Relaxed structures: TiRu3P2

Films of TiRu3P2 were cut with (010) or (110) faces. Each has the bulk's composition, and bare surfaces. Indices refer to the conventional cell of the ordered crystal (Pmc21). The in-plane lattice was held at the bulk's, and all atoms relaxed.

TiRu3P2 (Pmc21), relaxed in r2SCAN+D3(BJ)-ATM:
{"group": "Pmc2_1", "cell": {"a": 3.741, "b": 6.803, "c": 6.265}, "sites": [["P", "2a", 0, 0.3802, 0.7393], ["P", "2b", 0.5, 0.1319, 0.2876], ["Ru", "2a", 0, 0.3169, 0.3739], ["Ru", "2b", 0.5, 0.1931, 0.6703], ["Ru", "2b", 0.5, 0.4048, 0.0549], ["Ti", "2a", 0, 0.0862, 0.9969]]}

The (010) surface of TiRu3P2 (Pmc21), 13.6 Å film, relaxed in r2SCAN+D3(BJ)-ATM:
24
Lattice="6.267 0 0 0 3.7411 0 0 0 25.4756" pbc="T T F"
P 1.839 1.871 6.745
Ti 0.031 0 6.804
Ru 4.189 1.871 7.298
Ru 2.265 0 8.101
P 4.512 0 8.535
Ru 0.371 1.871 8.633
Ru 3.447 1.871 9.984
P 1.563 0 10.199
Ru 5.498 0 10.528
Ru 1.063 1.871 11.456
P 4.955 1.871 11.815
Ti 3.143 0 12.186
Ti 0.009 0 13.289
P 1.821 1.871 13.66
Ru 4.196 1.871 14.019
Ru 2.365 0 14.948
P 4.697 0 15.277
Ru 0.313 1.871 15.491
Ru 3.504 1.871 16.843
P 1.379 0 16.941
Ru 5.398 0 17.375
Ru 1.055 1.871 18.178
Ti 3.164 0 18.672
P 4.972 1.871 18.73

The (110) surface of TiRu3P2 (Pmc21), 9.8 Å film, relaxed in r2SCAN:
36
Lattice="6.2853 0 0 0 7.7752 0 0 0 22.2752" pbc="T T F"
Ru 3.268 3.235 6.989
Ti 6.284 7.1 6.962
P 4.497 5.421 7.088
Ru 0.966 1.867 7.247
Ru 2.293 5.886 7.314
P 4.922 1.622 7.37
P 1.44 4.052 8.18
P 1.928 0.13 8.301
Ru 5.492 3.771 8.401
Ru 4.28 7.424 8.479
Ti 3.153 2.362 9.226
Ru 0.395 6.291 9.268
Ti 0.051 1.322 9.733
Ru 3.51 5.124 9.896
Ru 1.114 3.821 10.462
Ru 2.41 7.701 10.533
P 5.003 3.494 10.666
P 4.739 7.326 10.725
P 1.596 5.845 11.55
P 1.861 1.902 11.609
Ru 5.552 5.47 11.743
Ru 4.256 1.575 11.813
Ru 0.367 0.272 12.379
Ti 3.193 4.073 12.543
Ti 0.01 3.034 13.049
Ru 3.537 6.88 13.007
Ru 1.137 5.747 13.796
Ru 2.349 1.625 13.874
P 5.071 5.266 13.974
P 4.582 1.344 14.096
P 1.78 3.774 14.906
Ru 4.109 3.529 15.028
Ru 5.436 7.285 14.962
P 1.354 7.751 15.187
Ru 0.126 2.161 15.286
Ti 3.141 6.071 15.313

The (110) surface of TiRu3P2 (Pmc21), 9.8 Å film, relaxed in PBEsol:
36
Lattice="6.2074 0 0 0 7.7663 0 0 0 22.2752" pbc="T T F"
Ru 3.226 3.252 6.983
Ti 0.007 7.115 6.977
P 4.457 5.416 7.089
Ru 0.968 1.905 7.263
Ru 2.261 5.886 7.327
P 4.859 1.635 7.382
P 1.445 4.057 8.224
P 1.905 0.152 8.302
Ru 5.42 3.774 8.423
Ru 4.221 7.42 8.471
Ti 3.117 2.339 9.238
Ru 0.385 6.274 9.291
Ti 0.039 1.335 9.729
Ru 3.449 5.139 9.876
Ru 1.091 3.822 10.487
Ru 2.375 7.693 10.531
P 4.924 3.493 10.674
P 4.696 7.318 10.715
P 1.82 1.896 11.602
P 1.593 5.838 11.561
Ru 5.479 5.463 11.744
Ru 4.194 1.568 11.788
Ru 0.345 0.25 12.4
Ti 3.142 4.054 12.546
Ti 0.013 3.05 13.038
Ru 3.489 6.882 12.984
Ru 1.118 5.736 13.804
Ru 2.316 1.616 13.853
P 5.009 5.237 13.973
P 4.548 1.333 14.051
P 1.755 3.755 14.893
Ru 5.364 7.27 14.948
Ru 4.072 3.484 15.013
P 1.353 7.74 15.186
Ru 0.122 2.138 15.292
Ti 3.111 6.041 15.298

The (110) surface of TiRu3P2 (Pmc21), 9.8 Å film, relaxed in r2SCAN+D3(BJ)-ATM:
36
Lattice="6.267 0 0 0 7.7627 0 0 0 22.2752" pbc="T T F"
Ru 3.26 3.236 6.993
Ti 0 7.098 6.964
P 4.486 5.418 7.113
Ru 0.97 1.872 7.252
Ru 2.282 5.884 7.312
P 4.91 1.623 7.378
P 1.444 4.054 8.193
P 1.918 0.134 8.311
Ru 5.48 3.764 8.408
Ru 4.263 7.421 8.486
Ti 3.144 2.354 9.232
Ru 0.39 6.279 9.273
Ti 0.047 1.323 9.741
Ru 3.496 5.118 9.893
Ru 1.11 3.814 10.469
Ru 2.401 7.688 10.537
P 4.987 3.489 10.667
P 4.725 7.314 10.726
P 1.592 5.836 11.549
P 1.853 1.899 11.609
Ru 5.534 5.462 11.738
Ru 4.243 1.573 11.806
Ru 0.363 0.27 12.383
Ti 3.18 4.065 12.534
Ti 0.01 3.033 13.044
Ru 3.524 6.871 13.003
Ru 1.13 5.729 13.789
Ru 2.347 1.624 13.867
P 5.051 5.253 13.964
P 4.577 1.334 14.082
P 1.776 3.764 14.898
Ru 4.103 3.515 15.023
Ru 5.416 7.265 14.963
P 1.353 7.732 15.163
Ru 0.127 2.151 15.282
Ti 3.133 6.052 15.312
